Relaxed point defects in Ni8GaAl (P4/mmm)

Each is one defect in a periodic cell, named by the atoms that it adds and removes. Nearby atoms may have rearranged, and its site needn't be the most stable one. Unless it was free, the lattice is the bulk crystal's, which may come from another functional.

One interstitial H atom (Al8Ga8HNi64, net moment 26.9 μB), relaxed in r2SCAN with the lattice free:
81
Lattice="7.0491 0 0 7.0491 7.0491 0 -17.6229 -17.6229 17.629" pbc="T T T"
Ni 3.515 0.01 0.007
Ni 7.04 0.01 0.007
Ni 5.277 1.772 0.007
Ni 8.802 1.772 0.007
Ni 7.04 3.535 0.007
Ni 10.564 3.535 0.007
Ni 8.802 5.297 0.007
Ni 12.326 5.297 0.006
Ni 1.753 0.01 1.711
Ni 5.277 0.01 1.711
Ni 3.515 1.772 1.711
Ni 7.04 1.772 1.711
Ni 5.277 3.535 1.711
Ni 8.802 3.535 1.711
Ni 7.04 5.297 1.711
Ni 10.564 5.297 1.711
Ni 1.753 -1.752 3.497
Ni 5.277 -1.752 3.493
Ga 3.514 0.011 3.508
Ga 7.04 0.011 3.508
Ni 5.277 1.772 3.497
Ni 8.802 1.772 3.498
Ga 7.04 3.534 3.508
Ga 10.563 3.534 3.508
Ni -3.531 -5.277 5.279
Ni -0.013 -5.277 5.279
Ni -1.772 -3.513 5.274
Ni 1.753 -3.511 5.279
Ni -0.011 -1.752 5.274
Ni 3.517 -1.752 5.274
Ni 1.753 0.007 5.279
Ni 5.277 0.008 5.274
Ni -1.772 -5.277 7.042
Ni 1.753 -5.277 7.019
Al -0.017 -3.507 7.046
Al 3.523 -3.507 7.046
Ni 1.753 -1.752 7.042
Ni 5.277 -1.752 7.041
Al 3.523 0.002 7.046
Al 7.032 0.002 7.046
Ni -7.065 -8.801 8.821
Ni -3.528 -8.801 8.821
Ni -5.296 -7.069 8.821
Ni -1.772 -7.045 8.821
Ni -3.504 -5.277 8.821
Ni -0.039 -5.277 8.821
H 1.753 -5.277 8.821
Ni -1.772 -3.508 8.821
Ni 1.753 -3.485 8.821
Al -7.066 -10.556 10.596
Al -3.526 -10.556 10.596
Ni -5.296 -8.801 10.6
Ni -1.772 -8.801 10.602
Al -3.526 -7.047 10.596
Al -0.017 -7.047 10.596
Ni -1.772 -5.277 10.6
Ni 1.753 -5.277 10.623
Ni -10.58 -12.326 12.364
Ni -7.062 -12.326 12.364
Ni -8.821 -10.562 12.369
Ni -5.296 -10.561 12.364
Ni -7.061 -8.801 12.369
Ni -3.532 -8.801 12.369
Ni -5.296 -7.042 12.364
Ni -1.772 -7.041 12.369
Ga -10.584 -14.087 14.134
Ga -7.058 -14.087 14.134
Ni -8.821 -12.326 14.145
Ni -5.296 -12.326 14.144
Ga -7.058 -10.564 14.134
Ga -3.535 -10.564 14.134
Ni -5.296 -8.801 14.145
Ni -1.772 -8.801 14.149
Ni -14.108 -15.85 15.932
Ni -10.583 -15.85 15.932
Ni -12.346 -14.088 15.931
Ni -8.821 -14.088 15.932
Ni -10.583 -12.326 15.931
Ni -7.059 -12.326 15.931
Ni -8.821 -10.564 15.932
Ni -5.296 -10.563 15.931
